Relaxed structures from a DFT study of the gas-phase reaction Si(CH3)2(N(CH3)2)2 + Si(OH)(CH3)(OSiH3)2 → Si(CH3)(OSiH3)2(OSi(CH3)2(N(CH3)2)) + HN(CH3)2; second reactant: a molecular model of a silanol beside a methyl, surface modeled: a low-k organosilicate

They can include metastable forms and fragments. Learned potentials proposed many of the starting structures.

A free molecule (5 C, 21 H, 1 N, 3 O and 4 Si atoms, singlet), relaxed in ωB97X-D3(BJ):
34
pbc="F F F"
C 1.627 1.128 -0.997
H 2.672 1.488 -0.919
H 1.343 1.147 -2.064
H 0.976 1.84 -0.47
N 1.466 -0.213 -0.451
C 2.334 -1.178 -1.1
H 2.182 -2.183 -0.681
H 3.407 -0.919 -0.999
H 2.106 -1.232 -2.18
Si 1.081 -0.337 1.234
C 0.92 -2.129 1.707
H 0.511 -2.193 2.728
H 0.235 -2.664 1.033
H 1.89 -2.65 1.705
C 2.31 0.539 2.324
H 3.312 0.092 2.224
H 2.384 1.605 2.055
H 2.014 0.48 3.384
O -0.361 0.435 1.456
Si -1.726 0.473 0.575
C -3.194 0.539 1.688
H -4.126 0.592 1.104
H -3.144 1.423 2.341
H -3.238 -0.358 2.324
O -1.674 1.799 -0.385
Si -2.183 2.277 -1.864
H -2.958 1.192 -2.523
H -3.051 3.473 -1.72
H -1.012 2.624 -2.709
O -1.828 -0.852 -0.377
Si -1.192 -1.415 -1.779
H -0.244 -2.524 -1.513
H -0.526 -0.344 -2.561
H -2.314 -1.952 -2.592

The reactants' complex (7 C, 28 H, 2 N, 3 O and 4 Si atoms, singlet), relaxed in ωB97X-D3(BJ):
44
pbc="F F F"
C -0.133 0.337 2.559
H -0.147 0.379 3.665
H -1.143 0.571 2.196
H 0.542 1.132 2.196
N 0.293 -0.972 2.096
C 1.645 -1.301 2.499
H 1.745 -1.288 3.601
H 1.927 -2.304 2.152
H 2.383 -0.58 2.093
Si -0.63 -1.89 0.984
C -0.13 -3.69 1.086
H 0.907 -3.862 0.76
H -0.234 -4.077 2.112
H -0.783 -4.291 0.432
C -2.453 -1.682 1.32
H -2.817 -0.694 0.997
H -3.045 -2.45 0.798
H -2.649 -1.788 2.398
N -0.356 -1.318 -0.668
C -1.201 -1.879 -1.719
H -0.929 -2.923 -1.97
H -1.112 -1.277 -2.639
H -2.255 -1.86 -1.41
C 1.045 -1.263 -1.08
H 1.449 -2.262 -1.334
H 1.16 -0.619 -1.968
H 1.654 -0.837 -0.271
C -0.816 3.855 0.521
H -1.832 4.17 0.239
H -0.839 3.516 1.567
H -0.152 4.73 0.452
Si -0.233 2.5 -0.587
O -1.263 1.249 -0.565
H -0.904 0.315 -0.591
O 1.272 2.008 -0.139
Si 2.746 2.042 -0.848
H 3.32 3.411 -0.808
H 3.635 1.119 -0.097
H 2.674 1.593 -2.264
O -0.086 3.083 -2.122
Si -0.481 2.422 -3.569
H 0.21 3.195 -4.632
H -0.037 1.004 -3.643
H -1.947 2.474 -3.798
